Relaxed structures from a DFT study of N2 adsorbed on Si(111), with one H on each top Si atom

They can include metastable forms and reference structures, such as a clean host or a free molecule. Learned potentials proposed many of the starting structures, and made any amorphous part.

A slab (H18N2Si54), relaxed in r2SCAN+rVV10 with the first 27 atoms held:
74
Lattice="11.531 0 0 -5.7655 9.9862 0 0 0 27" pbc="T T F"
H 1.922 1.11 5
H 5.766 1.11 5
H 9.609 1.11 5
H 0 4.438 5
H 3.844 4.438 5
H 7.687 4.438 5
H -1.922 7.767 5
H 1.922 7.767 5
H 5.766 7.767 5
Si 1.922 1.11 6.496
Si 5.766 1.11 6.496
Si 9.609 1.11 6.496
Si 0 4.438 6.496
Si 3.844 4.438 6.496
Si 7.687 4.438 6.496
Si -1.922 7.767 6.496
Si 1.922 7.767 6.496
Si 5.766 7.767 6.496
Si 0 0 7.28
Si 3.844 0 7.28
Si 7.687 0 7.28
Si -1.922 3.329 7.28
Si 1.922 3.329 7.28
Si 5.766 3.329 7.28
Si -3.844 6.657 7.28
Si 0 6.657 7.28
Si 3.844 6.657 7.28
Si 0 0 9.629
Si 3.844 0 9.629
Si 7.688 0 9.629
Si -1.921 3.328 9.629
Si 1.922 3.328 9.63
Si 5.766 3.329 9.629
Si -3.844 6.657 9.628
Si 0 6.657 9.629
Si 3.844 6.657 9.629
Si 0.001 2.219 10.419
Si 3.845 2.219 10.415
Si 7.688 2.219 10.416
Si -1.921 5.548 10.414
Si 1.923 5.548 10.415
Si 5.766 5.547 10.417
Si -3.843 8.876 10.414
Si 0.001 8.876 10.416
Si 3.845 8.876 10.416
Si 0.001 2.219 12.772
Si 3.846 2.219 12.766
Si 7.689 2.218 12.767
Si -1.922 5.548 12.764
Si 1.924 5.548 12.767
Si 5.766 5.547 12.769
Si -3.843 8.874 12.764
Si 0.001 8.876 12.767
Si 3.845 8.876 12.767
Si 1.926 1.106 13.527
Si 5.767 1.109 13.529
Si 9.61 1.108 13.531
Si 0.001 4.441 13.527
Si 3.844 4.437 13.531
Si 7.689 4.437 13.529
Si -1.92 7.766 13.528
Si 1.924 7.766 13.529
Si 5.767 7.766 13.529
H 1.935 1.097 15.021
H 5.767 1.109 15.025
H 9.607 1.106 15.027
H 3.843 4.436 15.026
H 7.692 4.437 15.025
H -0.003 4.452 15.022
H -1.922 7.765 15.024
H 1.924 7.765 15.025
H 5.769 7.768 15.025
N -0.007 2.204 17.435
N 0.933 2.76 17.429

A slab (H18N2Si54), relaxed in r2SCAN+rVV10 with the first 27 atoms held:
74
Lattice="11.531 0 0 -5.7655 9.9862 0 0 0 27" pbc="T T F"
H 1.922 1.11 5
H 5.766 1.11 5
H 9.609 1.11 5
H 0 4.438 5
H 3.844 4.438 5
H 7.687 4.438 5
H -1.922 7.767 5
H 1.922 7.767 5
H 5.766 7.767 5
Si 1.922 1.11 6.496
Si 5.766 1.11 6.496
Si 9.609 1.11 6.496
Si 0 4.438 6.496
Si 3.844 4.438 6.496
Si 7.687 4.438 6.496
Si -1.922 7.767 6.496
Si 1.922 7.767 6.496
Si 5.766 7.767 6.496
Si 0 0 7.28
Si 3.844 0 7.28
Si 7.687 0 7.28
Si -1.922 3.329 7.28
Si 1.922 3.329 7.28
Si 5.766 3.329 7.28
Si -3.844 6.657 7.28
Si 0 6.657 7.28
Si 3.844 6.657 7.28
Si 0 0 9.629
Si 3.844 0 9.629
Si 7.688 0 9.63
Si -1.922 3.328 9.629
Si 1.922 3.329 9.629
Si 5.767 3.328 9.63
Si -3.843 6.657 9.629
Si 0.001 6.657 9.629
Si 3.844 6.657 9.629
Si 0.001 2.219 10.414
Si 3.844 2.219 10.414
Si 7.688 2.219 10.419
Si -1.921 5.547 10.415
Si 1.923 5.548 10.417
Si 5.766 5.547 10.416
Si -3.843 8.876 10.416
Si 0.001 8.876 10.415
Si 3.844 8.876 10.415
Si 0.002 2.22 12.765
Si 3.844 2.22 12.765
Si 7.688 2.219 12.773
Si -1.921 5.547 12.767
Si 1.923 5.548 12.768
Si 5.767 5.547 12.767
Si -3.843 8.876 12.767
Si 0.001 8.875 12.766
Si 3.845 8.875 12.767
Si 1.923 1.109 13.528
Si 5.764 1.107 13.527
Si 9.614 1.108 13.527
Si 0.002 4.438 13.529
Si 3.846 4.437 13.53
Si 7.689 4.439 13.531
Si -1.92 7.766 13.529
Si 1.923 7.767 13.53
Si 5.767 7.766 13.53
H 1.924 1.11 15.024
H 5.753 1.103 15.021
H 9.624 1.106 15.022
H 0.001 4.436 15.025
H 3.846 4.435 15.025
H 7.69 4.445 15.026
H -1.919 7.766 15.025
H 1.923 7.769 15.026
H 5.767 7.766 15.025
N 7.494 2.239 17.394
N 7.791 1.195 17.52

A slab (H18N2Si54), relaxed in r2SCAN+rVV10 with the first 27 atoms held:
74
Lattice="11.531 0 0 -5.7655 9.9862 0 0 0 27" pbc="T T F"
H 1.922 1.11 5
H 5.766 1.11 5
H 9.609 1.11 5
H 0 4.438 5
H 3.844 4.438 5
H 7.687 4.438 5
H -1.922 7.767 5
H 1.922 7.767 5
H 5.766 7.767 5
Si 1.922 1.11 6.496
Si 5.766 1.11 6.496
Si 9.609 1.11 6.496
Si 0 4.438 6.496
Si 3.844 4.438 6.496
Si 7.687 4.438 6.496
Si -1.922 7.767 6.496
Si 1.922 7.767 6.496
Si 5.766 7.767 6.496
Si 0 0 7.28
Si 3.844 0 7.28
Si 7.687 0 7.28
Si -1.922 3.329 7.28
Si 1.922 3.329 7.28
Si 5.766 3.329 7.28
Si -3.844 6.657 7.28
Si 0 6.657 7.28
Si 3.844 6.657 7.28
Si 0 0 9.629
Si 3.844 -0.001 9.629
Si 7.688 0 9.629
Si -1.922 3.329 9.629
Si 1.922 3.329 9.629
Si 5.766 3.329 9.629
Si -3.844 6.657 9.63
Si 0 6.657 9.629
Si 3.844 6.657 9.63
Si 0.001 2.219 10.416
Si 3.844 2.218 10.414
Si 7.688 2.218 10.416
Si -1.921 5.547 10.415
Si 1.922 5.548 10.415
Si 5.766 5.547 10.419
Si -3.843 8.876 10.415
Si 0.001 8.876 10.417
Si 3.844 8.876 10.416
Si 0.001 2.218 12.767
Si 3.844 2.217 12.765
Si 7.688 2.218 12.767
Si -1.921 5.547 12.766
Si 1.921 5.548 12.766
Si 5.766 5.547 12.772
Si -3.842 8.876 12.766
Si 0.001 8.876 12.769
Si 3.844 8.876 12.767
Si 1.923 1.108 13.528
Si 5.767 1.109 13.53
Si 9.611 1.109 13.53
Si 0.001 4.437 13.529
Si 3.842 4.435 13.526
Si 7.69 4.437 13.529
Si -1.921 7.766 13.529
Si 1.924 7.766 13.531
Si 5.767 7.768 13.529
H 1.925 1.108 15.024
H 5.766 1.112 15.025
H 9.611 1.109 15.026
H 0.002 4.438 15.025
H 3.832 4.428 15.021
H 7.696 4.435 15.025
H -1.922 7.765 15.025
H 1.924 7.765 15.026
H 5.77 7.774 15.025
N 5.23 5.774 17.42
N 5.933 4.942 17.507
